Relaxed structures: I41/amd Mo2N(101) on Pnma LaScO3(111)

4 cells of Mo2N(101) on 1 of LaScO3(111), with [010] along [10-1]; the film is strained by +0.7% and −4.8% in the plane and +1.9% along its normal. The learned potential PET-MAD placed the film on the substrate, for up to three pairs of terminations. DFT then relaxed up to 6 Å on each side of the interface, with the rest of the substrate held and the rest of the film rigid, and the same atoms of each slab alone.

The interface (20 La, 64 Mo, 32 N, 60 O and 20 Sc atoms), relaxed in r2SCAN+rVV10:
196
Lattice="8.1028 0 0 3.971 9.041 0 0 0 46.08" pbc="T T F"
La 6.015 2.847 6.576
O 5.693 8.608 6.717
O 5.615 0.423 6.938
O 3.308 7.054 6.9
O 4.351 4.226 7.013
O 7.335 4.806 7.215
Sc 11.842 9.008 7.164
Sc 3.575 0.117 7.266
O 7.893 1.996 7.557
La 5.473 6.299 7.67
La 9.574 6.283 7.866
O 3.363 1.611 8.459
O 7.588 7.659 8.547
Sc 3.696 3.618 8.848
Sc 7.873 3.615 8.874
O 9.835 4.222 8.912
O 5.794 3.089 9.081
O 3.891 8.666 9.134
O 4.274 5.564 9.576
La 5.989 0.916 9.911
La 1.823 0.837 10.07
O 9.813 6.988 10.15
O 7.541 5.201 10.267
O 8.19 2.352 10.522
Sc 3.714 7.244 10.68
Sc 7.802 7.232 10.666
O 3.428 3.12 10.911
O 4.079 0.238 11.123
O 5.771 7.535 11.147
La 5.578 4.583 11.44
La 9.736 4.64 11.414
O 11.304 8.944 11.828
O 5.829 2.38 12.349
O 3.397 5.969 12.3
Sc 3.81 1.831 12.491
Sc 7.862 1.831 12.491
O 1.792 1.282 12.633
O 8.194 6.734 12.682
O 8.391 3.759 13.154
La 6.021 8.099 13.515
La 9.985 8.059 13.595
O 5.829 5.229 13.777
O 3.549 3.398 13.874
O 4.223 0.542 14.11
Sc 3.81 5.444 14.302
Sc 7.862 5.444 14.302
O 7.529 1.306 14.494
O 4.071 7.49 14.729
O 9.894 5.659 14.827
La 5.739 2.83 15.009
La 1.6 2.79 15.088
O 7.333 7.129 15.45
O 7.529 4.155 15.921
O 1.858 0.566 15.97
Sc 3.891 0.016 16.112
Sc 7.942 0.016 16.112
O 4.223 4.919 16.304
O 9.894 8.508 16.254
O 4.42 1.945 16.775
La 10.152 6.284 17.137
La 6.014 6.244 17.216
O 1.858 3.415 17.398
O 7.681 1.584 17.495
O 4.223 7.768 17.731
Sc 3.891 3.63 17.923
Sc 7.942 3.63 17.923
O 7.529 8.532 18.115
O 5.923 3.845 18.448
O 8.203 5.676 18.351
La 1.78 1.008 18.653
La 5.726 0.955 18.694
O 3.37 5.311 19.098
O 3.646 2.297 19.474
O 9.972 7.755 19.578
Sc 7.947 7.28 19.743
Sc 3.887 7.247 19.774
O 8.258 3.099 19.856
O 5.921 6.683 19.918
O 0.429 0.107 20.396
La 6.18 4.454 20.729
La 10.018 4.454 20.774
O 7.669 8.841 21.038
O 5.963 1.58 21.08
Sc 7.955 1.808 21.432
Sc 3.94 1.832 21.486
O 8.341 6.137 21.455
O 1.919 2.099 21.669
O 4.175 3.894 21.87
O 3.623 6.828 21.9
La 5.806 8.225 22.414
La 9.842 8.315 22.427
O 7.783 3.583 22.505
O 8.017 0.526 23.183
Sc 3.965 5.304 23.256
Sc 8.019 5.405 23.343
O 3.784 0.977 23.414
O 10.08 4.842 23.353
O 5.985 5.912 23.358
La 1.607 2.552 23.955
O 9.187 7.085 24.307
Mo 7.845 0.42 25.19
Mo 3.9 0.992 25.343
Mo 9.877 5.434 25.436
Mo 5.869 5.629 25.468
N 7.825 2.241 25.742
Mo 9.741 8.366 25.971
Mo 3.948 4.043 26.209
Mo 5.851 8.499 26.216
Mo 7.833 4.11 26.261
Mo 3.788 6.879 27.007
N 3.907 2.088 27.125
Mo 6.058 2.08 27.069
Mo 1.759 2.163 27.207
N 5.812 6.63 27.243
N 9.88 6.628 27.184
Mo 7.861 6.789 27.372
N 5.928 0.256 28.043
N 3.848 4.979 28.015
N 1.856 0.29 28.117
N 7.901 4.848 28.144
Mo 3.903 0.292 28.234
Mo 5.876 4.759 28.25
Mo 9.922 4.76 28.217
Mo 7.936 0.374 28.267
Mo 7.923 3.008 29.126
Mo 3.863 3.107 29.064
Mo 5.85 7.52 29.185
Mo 9.894 7.508 29.182
Mo 1.856 1.389 29.969
Mo 5.918 1.374 29.956
Mo 3.829 5.852 29.974
Mo 7.874 5.902 30.021
Mo 5.88 4.167 30.844
Mo 9.931 4.167 30.844
Mo 7.865 8.688 30.844
Mo 11.917 8.688 30.844
N 3.855 4.022 31.055
N 7.906 4.022 31.055
N 5.84 8.543 31.055
N 9.892 8.543 31.055
N 1.847 2.34 31.846
N 5.898 2.34 31.846
N 3.832 6.86 31.846
N 7.884 6.86 31.846
Mo 3.874 2.199 32.065
Mo 7.925 2.199 32.065
Mo 5.859 6.72 32.065
Mo 9.911 6.72 32.065
Mo 1.869 0.547 32.931
Mo 5.92 0.547 32.931
Mo 3.854 5.067 32.931
Mo 7.906 5.067 32.931
Mo 1.834 3.328 33.796
Mo 5.886 3.328 33.796
Mo 3.82 7.848 33.796
Mo 7.871 7.848 33.796
Mo 3.876 1.674 34.662
Mo 7.928 1.674 34.662
Mo 5.862 6.195 34.662
Mo 9.913 6.195 34.662
N 1.852 1.498 34.872
N 5.904 1.498 34.872
N 3.838 6.018 34.872
N 7.889 6.018 34.872
N 5.887 4.325 35.664
N 9.938 4.325 35.664
N 7.872 8.845 35.664
N 11.924 8.845 35.664
Mo 3.859 4.139 35.846
Mo 7.91 4.139 35.846
Mo 5.844 8.66 35.846
Mo 9.896 8.66 35.846
Mo 1.852 2.473 36.742
Mo 5.903 2.473 36.742
Mo 3.837 6.994 36.742
Mo 7.888 6.994 36.742
Mo 3.886 0.753 37.62
Mo 7.937 0.753 37.62
Mo 5.871 5.274 37.62
Mo 9.922 5.274 37.62
Mo 3.869 3.459 38.489
Mo 7.921 3.459 38.489
Mo 5.855 7.98 38.489
Mo 9.906 7.98 38.489
N 1.847 3.566 38.691
N 5.898 3.566 38.691
N 3.832 8.087 38.691
N 7.883 8.087 38.691
Mo 1.856 1.675 39.285
Mo 5.907 1.675 39.285
Mo 3.842 6.196 39.285
Mo 7.893 6.196 39.285
N 3.882 1.664 39.535
N 7.934 1.664 39.535
N 5.868 6.185 39.535
N 9.919 6.185 39.535

The slab of Pnma LaScO3(111) alone (20 La, 60 O and 20 Sc atoms), relaxed in r2SCAN+rVV10:
100
Lattice="8.1028 0 0 3.971 9.041 0 0 0 30.72" pbc="T T F"
La 6.015 2.847 6.681
O 5.693 8.608 6.822
O 5.615 0.423 7.043
O 3.308 7.054 7.005
O 4.351 4.226 7.117
O 7.335 4.806 7.32
Sc 11.842 9.008 7.269
Sc 3.575 0.117 7.371
O 7.893 1.996 7.662
La 5.473 6.299 7.775
La 9.574 6.283 7.97
O 3.363 1.611 8.564
O 7.588 7.659 8.652
Sc 3.696 3.618 8.953
Sc 7.873 3.615 8.979
O 9.835 4.222 9.017
O 5.794 3.089 9.186
O 3.891 8.666 9.238
O 4.274 5.564 9.681
La 5.989 0.916 10.015
La 1.823 0.837 10.175
O 9.813 6.988 10.255
O 7.541 5.201 10.372
O 8.19 2.352 10.627
Sc 3.714 7.244 10.785
Sc 7.802 7.232 10.771
O 3.428 3.12 11.016
O 4.079 0.238 11.227
O 5.771 7.535 11.252
La 5.578 4.583 11.544
La 9.736 4.64 11.518
O 11.304 8.944 11.933
O 3.397 5.969 12.405
O 5.829 2.38 12.454
Sc 3.81 1.831 12.596
Sc 7.862 1.831 12.596
O 1.792 1.282 12.738
O 8.194 6.734 12.787
O 8.391 3.759 13.259
La 6.021 8.099 13.62
La 9.985 8.059 13.7
O 5.829 5.229 13.882
O 3.549 3.398 13.979
O 4.223 0.542 14.215
Sc 3.81 5.444 14.407
Sc 7.862 5.444 14.407
O 7.529 1.306 14.598
O 4.071 7.49 14.834
O 9.894 5.659 14.931
La 5.739 2.83 15.113
La 1.6 2.79 15.193
O 7.333 7.129 15.554
O 7.529 4.155 16.026
O 1.858 0.566 16.075
Sc 3.891 0.016 16.217
Sc 7.942 0.016 16.217
O 4.223 4.919 16.408
O 9.894 8.508 16.359
O 4.42 1.945 16.88
La 10.152 6.284 17.242
La 6.014 6.244 17.321
O 1.858 3.415 17.503
O 7.681 1.584 17.6
O 4.223 7.768 17.836
Sc 3.891 3.63 18.028
Sc 7.942 3.63 18.028
O 7.529 8.532 18.22
O 8.203 5.676 18.455
O 5.923 3.845 18.553
La 1.78 1.013 18.754
La 5.726 0.993 18.841
O 3.382 5.34 19.148
O 3.639 2.317 19.599
O 9.964 7.776 19.737
Sc 7.936 7.264 19.816
Sc 3.922 7.27 19.87
O 8.189 3.115 19.992
O 5.929 6.682 20.01
O 0.421 0.132 20.468
La 10.044 4.447 20.777
La 6.233 4.437 20.87
O 7.717 8.86 21.132
O 5.955 1.58 21.294
O 8.31 5.944 21.444
Sc 7.994 1.768 21.611
Sc 3.893 1.857 21.687
O 1.899 2.303 21.742
O 3.49 6.746 21.942
O 4.169 3.923 21.982
La 9.834 8.318 22.393
La 6.058 8.201 22.635
O 7.81 3.517 22.842
Sc 3.957 5.365 23.247
O 0.268 0.603 23.32
O 5.932 5.846 23.347
Sc 8.068 5.519 23.401
O 3.36 1.218 23.567
O 8.292 7.46 23.721
O 10.128 4.864 23.816
La 1.59 2.472 24.061

The strained slab of I41/amd Mo2N(101) alone (64 Mo and 32 N atoms), relaxed in r2SCAN+rVV10:
96
Lattice="8.1028 0 0 3.971 9.041 0 0 0 28" pbc="T T F"
Mo 3.938 0.045 6.917
Mo 7.974 1.237 6.899
Mo 6.031 5.513 7.105
Mo 9.853 5.519 7.104
Mo 10.415 8.549 7.625
Mo 5.385 8.554 7.622
N 3.91 1.784 7.888
Mo 7.947 4.162 7.901
Mo 3.904 3.921 7.978
Mo 7.921 7.095 8.277
N 7.969 2.168 8.691
Mo 1.99 2.279 8.73
Mo 5.835 2.28 8.714
N 5.969 6.638 8.768
N 9.88 6.647 8.76
Mo 3.873 6.844 8.758
N 1.897 0.342 9.504
N 5.964 0.349 9.504
Mo 3.928 0.576 9.727
N 3.899 4.955 9.693
N 7.948 4.984 9.718
Mo 5.927 4.799 9.823
Mo 9.971 4.81 9.821
Mo 7.983 0.33 9.864
Mo 3.905 3.116 10.699
Mo 7.958 3.117 10.67
Mo 5.928 7.621 10.677
Mo 9.914 7.619 10.673
Mo 5.922 1.346 11.542
Mo 1.919 1.354 11.55
Mo 7.934 5.837 11.597
Mo 3.882 5.91 11.573
Mo 1.876 4.157 12.428
Mo 5.927 4.157 12.428
Mo 3.861 8.678 12.428
Mo 7.912 8.678 12.428
N 3.902 4.013 12.639
N 7.953 4.013 12.639
N 5.887 8.534 12.639
N 9.939 8.534 12.639
N 1.894 2.33 13.431
N 5.945 2.33 13.431
N 3.88 6.851 13.431
N 7.931 6.851 13.431
Mo 3.921 2.19 13.65
Mo 7.972 2.19 13.65
Mo 5.907 6.71 13.65
Mo 9.958 6.71 13.65
Mo 1.916 0.537 14.515
Mo 5.967 0.537 14.515
Mo 3.901 5.058 14.515
Mo 7.953 5.058 14.515
Mo 1.882 3.318 15.381
Mo 5.933 3.318 15.381
Mo 3.867 7.839 15.381
Mo 7.918 7.839 15.381
Mo 3.924 1.665 16.247
Mo 7.975 1.665 16.247
Mo 5.909 6.185 16.247
Mo 9.96 6.185 16.247
N 1.899 1.488 16.456
N 5.951 1.488 16.456
N 3.885 6.008 16.456
N 7.936 6.008 16.456
N 5.934 4.315 17.248
N 9.986 4.315 17.248
N 7.92 8.836 17.248
N 11.971 8.836 17.248
Mo 3.906 4.13 17.43
Mo 7.957 4.13 17.43
Mo 5.891 8.65 17.43
Mo 9.943 8.65 17.43
Mo 1.899 2.464 18.327
Mo 5.95 2.464 18.327
Mo 3.884 6.984 18.327
Mo 7.936 6.984 18.327
Mo 3.933 0.744 19.205
Mo 7.984 0.744 19.205
Mo 5.918 5.264 19.205
Mo 9.97 5.264 19.205
Mo 3.917 3.45 20.074
Mo 7.968 3.45 20.074
Mo 5.902 7.97 20.074
Mo 9.954 7.97 20.074
N 1.894 3.557 20.276
N 5.945 3.557 20.276
N 3.879 8.077 20.276
N 7.931 8.077 20.276
Mo 1.903 1.666 20.869
Mo 5.955 1.666 20.869
Mo 3.889 6.186 20.869
Mo 7.94 6.186 20.869
N 3.929 1.655 21.12
N 7.981 1.655 21.12
N 5.915 6.175 21.12
N 9.966 6.175 21.12

The interface (20 La, 64 Mo, 32 N, 60 O and 20 Sc atoms), relaxed in r2SCAN+rVV10:
196
Lattice="8.1028 0 0 3.971 9.041 0 0 0 48" pbc="T T F"
La 10.131 6.595 7.434
O 9.725 4.207 7.657
O 3.479 1.61 7.761
O 8.352 7.85 7.913
O 5.817 3.214 8.148
Sc 3.683 3.563 8.08
O 11.465 8.451 8.145
Sc 7.79 3.704 8.247
O 3.959 5.556 8.636
La 5.648 0.859 8.78
La 1.924 0.751 9.074
O 8.274 2.324 9.54
O 7.576 5.155 9.513
O 9.843 6.764 9.737
Sc 7.846 7.221 9.82
Sc 3.752 7.309 9.867
O 3.438 3.139 10.037
O 5.787 7.516 10.2
O 4.022 0.233 10.32
La 5.507 4.634 10.606
La 9.816 4.629 10.709
O 11.327 8.936 11.022
O 5.825 2.41 11.506
O 3.555 5.952 11.488
Sc 7.827 1.8 11.602
O 1.785 1.29 11.75
Sc 3.818 1.805 11.658
O 8.105 6.78 11.889
O 8.394 3.731 12.341
La 6.021 8.099 12.657
La 9.985 8.059 12.737
O 5.829 5.229 12.918
O 3.549 3.398 13.016
O 4.223 0.542 13.252
Sc 3.81 5.444 13.443
Sc 7.862 5.444 13.443
O 7.529 1.306 13.635
O 4.071 7.49 13.871
O 9.894 5.659 13.968
La 1.6 2.79 14.23
La 5.739 2.83 14.15
O 7.333 7.129 14.591
O 1.858 0.566 15.112
O 7.529 4.155 15.063
Sc 3.891 0.016 15.254
Sc 7.942 0.016 15.254
O 4.223 4.919 15.445
O 9.894 8.508 15.396
O 4.42 1.945 15.917
La 10.152 6.284 16.279
La 6.014 6.244 16.358
O 1.858 3.415 16.54
O 7.681 1.584 16.637
O 4.223 7.768 16.873
Sc 3.891 3.63 17.065
Sc 7.942 3.63 17.065
O 7.529 8.532 17.257
O 8.203 5.676 17.492
O 5.923 3.845 17.59
La 1.768 1.015 17.771
La 5.732 0.975 17.851
O 3.362 5.315 18.213
O 3.558 2.34 18.684
O 9.961 7.792 18.733
Sc 3.891 7.243 18.875
Sc 7.942 7.243 18.875
O 5.923 6.693 19.017
O 8.355 3.104 19.067
O 0.467 0.101 19.55
La 6.172 4.471 19.933
La 2.036 4.419 19.966
O 5.973 1.526 20.24
O 7.671 8.81 20.266
O 8.399 6.001 20.47
Sc 3.929 1.81 20.708
Sc 8.045 1.801 20.677
O 3.542 6.715 20.851
O 1.942 2.019 21.206
O 4.234 3.828 21.166
La 9.861 8.233 21.347
La 5.716 8.11 21.491
O 7.572 3.512 21.752
O 5.995 5.798 22.173
O 7.759 0.518 22.29
O 10.061 4.904 22.468
Sc 8.085 5.439 22.464
Sc 3.924 5.48 22.492
O 4.212 1.367 22.798
O 8.091 7.467 22.988
La 6.172 2.722 23.509
La 2.111 2.761 23.52
O 4.194 7.212 23.58
O 4.231 4.163 24.212
Sc 8.098 8.977 24.211
Sc 8.065 0.075 24.299
O 7.598 4.746 24.343
O 2.086 0.135 24.454
O 6.061 0.378 24.617
O 8.223 2.233 24.558
La 5.998 6.36 24.846
Mo 8.043 3.83 26.131
Mo 4.054 4.161 26.192
Mo 2.102 0.143 26.54
Mo 6.04 0.113 26.598
N 4.231 5.951 26.757
N 7.939 5.598 27.122
Mo 2.059 3.041 27.339
Mo 3.971 7.797 27.3
Mo 6.01 3.024 27.352
Mo 8.036 7.646 27.36
Mo 4.038 1.454 28.091
Mo 8.098 1.462 28.186
Mo 5.934 5.805 28.221
Mo 10.124 5.822 28.175
N 2.015 1.182 28.326
N 6.073 1.177 28.352
Mo 8.078 4.25 28.918
N 8.03 8.632 29.129
N 1.979 4.012 29.166
N 6.07 4.005 29.177
N 3.978 8.59 29.174
Mo 4.015 4.12 29.259
Mo 6 8.376 29.316
Mo 10.057 8.368 29.329
Mo 2.001 2.161 30.219
Mo 6.072 2.16 30.223
Mo 3.981 6.715 30.177
Mo 8.04 6.785 30.179
Mo 4.047 0.568 31.032
Mo 8.102 0.579 31.036
Mo 6.046 5.115 31.004
Mo 10.066 5.108 30.996
Mo 4.021 3.375 31.887
Mo 8.072 3.375 31.887
Mo 6.007 7.896 31.887
Mo 10.058 7.896 31.887
N 1.996 3.231 32.098
N 6.047 3.231 32.098
N 3.981 7.751 32.098
N 8.033 7.751 32.098
N 4.039 1.548 32.889
N 8.091 1.548 32.889
N 6.025 6.068 32.889
N 10.076 6.068 32.889
Mo 2.015 1.408 33.108
Mo 6.066 1.408 33.108
Mo 4 5.928 33.108
Mo 8.052 5.928 33.108
Mo 1.996 4.276 33.974
Mo 6.047 4.276 33.974
Mo 3.981 8.796 33.974
Mo 8.033 8.796 33.974
Mo 4.027 2.536 34.84
Mo 8.078 2.536 34.84
Mo 6.012 7.056 34.84
Mo 10.064 7.056 34.84
Mo 2.018 0.882 35.705
Mo 6.069 0.882 35.705
Mo 4.003 5.403 35.705
Mo 8.054 5.403 35.705
N 4.045 0.706 35.915
N 8.096 0.706 35.915
N 6.03 5.226 35.915
N 10.082 5.226 35.915
N 4.028 3.533 36.707
N 8.079 3.533 36.707
N 6.014 8.053 36.707
N 10.065 8.053 36.707
Mo 2 3.347 36.889
Mo 6.051 3.347 36.889
Mo 3.986 7.868 36.889
Mo 8.037 7.868 36.889
Mo 4.044 1.681 37.785
Mo 8.096 1.681 37.785
Mo 6.03 6.202 37.785
Mo 10.081 6.202 37.785
Mo 4.012 4.482 38.663
Mo 8.064 4.482 38.663
Mo 5.998 9.002 38.663
Mo 10.049 9.002 38.663
Mo 2.011 2.667 39.533
Mo 6.062 2.667 39.533
Mo 3.996 7.188 39.533
Mo 8.048 7.188 39.533
N 4.039 2.774 39.735
N 8.091 2.774 39.735
N 6.025 7.295 39.735
N 10.076 7.295 39.735
Mo 4.049 0.884 40.328
Mo 8.1 0.884 40.328
Mo 6.034 5.404 40.328
Mo 10.086 5.404 40.328
N 2.023 0.872 40.578
N 6.075 0.872 40.578
N 4.009 5.393 40.578
N 8.06 5.393 40.578

The slab of Pnma LaScO3(111) alone (20 La, 60 O and 20 Sc atoms), relaxed in r2SCAN+rVV10:
100
Lattice="8.1028 0 0 3.971 9.041 0 0 0 30.72" pbc="T T F"
La 10.131 6.595 6.683
O 9.725 4.207 6.906
O 3.479 1.61 7.009
O 8.352 7.85 7.162
Sc 3.683 3.563 7.328
O 5.817 3.214 7.396
O 11.465 8.451 7.393
Sc 7.79 3.704 7.495
O 3.959 5.556 7.885
La 5.648 0.859 8.028
La 1.924 0.751 8.322
O 8.274 2.324 8.788
O 7.576 5.155 8.762
O 9.843 6.764 8.986
Sc 7.846 7.221 9.069
Sc 3.752 7.309 9.115
O 3.438 3.139 9.285
O 5.787 7.516 9.448
O 4.022 0.233 9.569
La 5.507 4.634 9.854
La 9.816 4.629 9.958
O 11.327 8.936 10.271
O 3.555 5.952 10.736
O 5.825 2.41 10.754
Sc 3.818 1.805 10.906
Sc 7.827 1.8 10.851
O 1.785 1.29 10.998
O 8.105 6.78 11.138
O 8.394 3.731 11.589
La 6.021 8.099 11.905
La 9.985 8.059 11.985
O 5.829 5.229 12.167
O 3.549 3.398 12.264
O 4.223 0.542 12.5
Sc 3.81 5.444 12.692
Sc 7.862 5.444 12.692
O 7.529 1.306 12.884
O 4.071 7.49 13.119
O 9.894 5.659 13.217
La 5.739 2.83 13.399
La 1.6 2.79 13.478
O 7.333 7.129 13.84
O 7.529 4.155 14.311
O 1.858 0.566 14.36
Sc 3.891 0.016 14.502
Sc 7.942 0.016 14.502
O 9.894 8.508 14.644
O 4.223 4.919 14.694
O 4.42 1.945 15.165
La 10.152 6.284 15.527
La 6.014 6.244 15.606
O 1.858 3.415 15.788
O 7.681 1.584 15.886
O 4.223 7.768 16.121
Sc 3.891 3.63 16.313
Sc 7.942 3.63 16.313
O 7.529 8.532 16.505
O 8.203 5.676 16.741
O 5.923 3.845 16.838
La 1.768 1.015 17.02
La 5.732 0.975 17.099
O 3.362 5.315 17.461
O 3.558 2.34 17.933
O 9.961 7.792 17.982
Sc 3.891 7.243 18.124
Sc 7.942 7.243 18.124
O 8.355 3.104 18.315
O 5.923 6.693 18.266
O 0.456 0.119 18.79
La 2.023 4.435 19.21
La 6.181 4.486 19.181
O 5.983 1.546 19.478
O 7.668 8.837 19.49
O 8.336 5.966 19.717
Sc 8.042 1.822 19.936
Sc 3.953 1.837 19.95
O 3.555 6.707 20.092
O 4.225 3.857 20.373
O 1.944 2.057 20.471
La 9.916 8.226 20.548
La 5.763 8.156 20.723
O 7.51 3.507 21.051
O 7.832 0.428 21.498
O 5.963 5.965 21.519
O 10.028 4.856 21.729
Sc 3.893 5.448 21.747
Sc 8.055 5.459 21.781
O 4.181 1.389 22.064
O 8.366 7.468 22.165
La 2.18 2.781 22.749
La 6.275 2.764 22.925
O 3.892 7.086 23.039
O 4.424 4.256 23.41
Sc 8.17 8.955 23.367
Sc 8.011 0.066 23.471
O 7.382 4.852 23.612
O 8.451 2.009 23.745
O 6.137 8.671 23.68
O 6.053 0.44 23.934
La 5.733 6.224 24.069

The interface (20 La, 64 Mo, 32 N, 60 O and 20 Sc atoms), relaxed in r2SCAN+rVV10:
196
Lattice="8.1028 0 0 3.971 9.041 0 0 0 48" pbc="T T F"
La 10.131 6.595 7.441
O 9.725 4.207 7.663
O 3.479 1.61 7.767
O 8.352 7.85 7.919
Sc 3.683 3.563 8.086
O 5.817 3.214 8.154
O 11.465 8.451 8.151
Sc 7.79 3.704 8.253
O 3.959 5.556 8.643
La 5.648 0.859 8.786
La 1.924 0.751 9.08
O 8.274 2.324 9.546
O 7.576 5.155 9.52
O 9.843 6.764 9.743
Sc 7.846 7.221 9.827
Sc 3.752 7.309 9.873
O 3.438 3.139 10.043
O 5.787 7.516 10.206
O 4.022 0.233 10.326
La 5.507 4.634 10.612
La 9.816 4.629 10.716
O 11.327 8.936 11.029
O 5.825 2.41 11.512
O 3.555 5.952 11.494
Sc 7.827 1.8 11.609
Sc 3.818 1.805 11.664
O 1.785 1.29 11.756
O 8.105 6.78 11.896
O 8.394 3.731 12.347
La 6.021 8.099 12.664
La 9.985 8.059 12.743
O 5.829 5.229 12.925
O 3.549 3.398 13.022
O 4.223 0.542 13.258
Sc 3.81 5.444 13.45
Sc 7.862 5.444 13.45
O 7.529 1.306 13.642
O 4.071 7.49 13.877
O 9.894 5.659 13.975
La 1.6 2.79 14.236
La 5.739 2.83 14.156
O 7.333 7.129 14.598
O 1.858 0.566 15.118
O 7.529 4.155 15.069
Sc 3.891 0.016 15.26
Sc 7.942 0.016 15.26
O 9.894 8.508 15.402
O 4.223 4.919 15.452
O 4.42 1.945 15.923
La 10.152 6.284 16.285
La 6.014 6.244 16.364
O 1.858 3.415 16.546
O 7.681 1.584 16.643
O 4.223 7.768 16.879
Sc 3.891 3.63 17.071
Sc 7.942 3.63 17.071
O 7.529 8.532 17.263
O 8.203 5.676 17.499
O 5.923 3.845 17.596
La 1.768 1.015 17.778
La 5.732 0.975 17.857
O 3.362 5.315 18.219
O 3.558 2.34 18.691
O 9.961 7.792 18.74
Sc 3.891 7.243 18.882
Sc 7.942 7.243 18.882
O 5.923 6.693 19.024
O 8.355 3.104 19.073
O 0.448 0.104 19.596
La 6.189 4.491 19.934
La 2.038 4.417 19.953
O 5.973 1.557 20.209
O 7.666 8.808 20.291
O 8.405 5.996 20.479
Sc 3.953 1.811 20.72
Sc 8.025 1.819 20.7
O 3.535 6.676 20.81
O 4.256 3.821 21.152
O 1.944 1.944 21.257
La 9.889 8.23 21.336
La 5.713 8.184 21.528
O 7.569 3.539 21.751
O 6.022 5.874 22.232
O 7.597 0.616 22.375
O 10.077 4.816 22.446
Sc 3.892 5.48 22.448
Sc 8.149 5.451 22.506
O 4.316 1.367 22.846
O 8.383 7.464 23.057
La 6.217 2.762 23.517
O 3.981 7.218 23.498
La 2.167 2.735 23.552
O 4.314 4.243 24.159
O 6.051 8.919 24.168
Sc 8.035 0.056 24.347
Sc 8.157 8.977 24.282
O 7.645 4.738 24.362
O 8.253 2.148 24.577
La 5.921 6.264 24.694
O 6.052 0.537 25.199
N 2.067 3.603 26.033
N 6.029 3.355 26.2
Mo 8.116 3.505 26.211
Mo 4.059 3.947 26.18
N 8.014 7.824 26.153
N 4.084 7.956 26.231
Mo 6.076 8.72 26.399
Mo 10.103 7.825 26.451
Mo 6.058 1.545 27.172
Mo 2.157 1.874 27.213
Mo 4.094 6.178 27.32
Mo 8.034 6.214 27.384
Mo 10.071 4.672 27.886
Mo 6.081 4.508 27.961
Mo 8.058 8.914 28.135
Mo 4.007 9.037 28.065
Mo 8.113 2.797 28.741
N 6.103 2.681 29.027
Mo 4.058 2.816 28.98
Mo 10.11 7.329 28.97
N 2.015 2.843 29.106
Mo 6.043 7.313 29.097
N 8.086 7.091 29.208
N 4.019 7.229 29.174
N 4.088 0.939 29.971
N 8.139 1.054 29.956
N 6.087 5.394 30.007
N 10.124 5.461 29.959
Mo 2.062 0.897 30.133
Mo 6.117 0.885 30.131
Mo 4.052 5.33 30.162
Mo 8.11 5.251 30.222
Mo 8.051 8.148 31.045
Mo 4.049 8.255 31.018
Mo 2.078 3.648 31.059
Mo 6.059 3.574 31.072
Mo 4.082 1.829 31.909
Mo 8.133 1.829 31.909
Mo 6.067 6.35 31.909
Mo 10.119 6.35 31.909
Mo 2.072 0.176 32.774
Mo 6.124 0.176 32.774
Mo 4.058 4.697 32.774
Mo 8.109 4.697 32.774
N 0.047 0.032 32.985
N 4.098 0.032 32.985
N 2.033 4.552 32.985
N 6.084 4.552 32.985
N 4.076 2.87 33.777
N 8.128 2.87 33.777
N 6.062 7.39 33.777
N 10.113 7.39 33.777
Mo 2.052 2.729 33.996
Mo 6.103 2.729 33.996
Mo 4.037 7.25 33.996
Mo 8.089 7.25 33.996
Mo 4.098 1.077 34.861
Mo 8.15 1.077 34.861
Mo 6.084 5.597 34.861
Mo 10.135 5.597 34.861
Mo 4.072 3.68 35.763
Mo 8.123 3.68 35.763
Mo 6.057 8.201 35.763
Mo 10.108 8.201 35.763
Mo 2.061 2.004 36.583
Mo 6.112 2.004 36.583
Mo 4.046 6.524 36.583
Mo 8.098 6.524 36.583
N 4.088 1.845 36.814
N 8.139 1.845 36.814
N 6.073 6.366 36.814
N 10.125 6.366 36.814
N 2.083 0.172 37.651
N 6.134 0.172 37.651
N 4.068 4.692 37.651
N 8.119 4.692 37.651
Mo 0.055 0.016 37.885
Mo 4.107 0.016 37.885
Mo 2.041 4.537 37.885
Mo 6.092 4.537 37.885
Mo 4.08 2.8 38.714
Mo 8.132 2.8 38.714
Mo 6.066 7.32 38.714
Mo 10.117 7.32 38.714
Mo 2.068 1.175 39.51
Mo 6.119 1.175 39.51
Mo 4.053 5.695 39.51
Mo 8.105 5.695 39.51
Mo 2.05 3.733 40.329
Mo 6.101 3.733 40.329
Mo 4.035 8.253 40.329
Mo 8.087 8.253 40.329
N 4.076 3.98 40.583
N 8.128 3.98 40.583
N 6.062 8.501 40.583
N 10.113 8.501 40.583
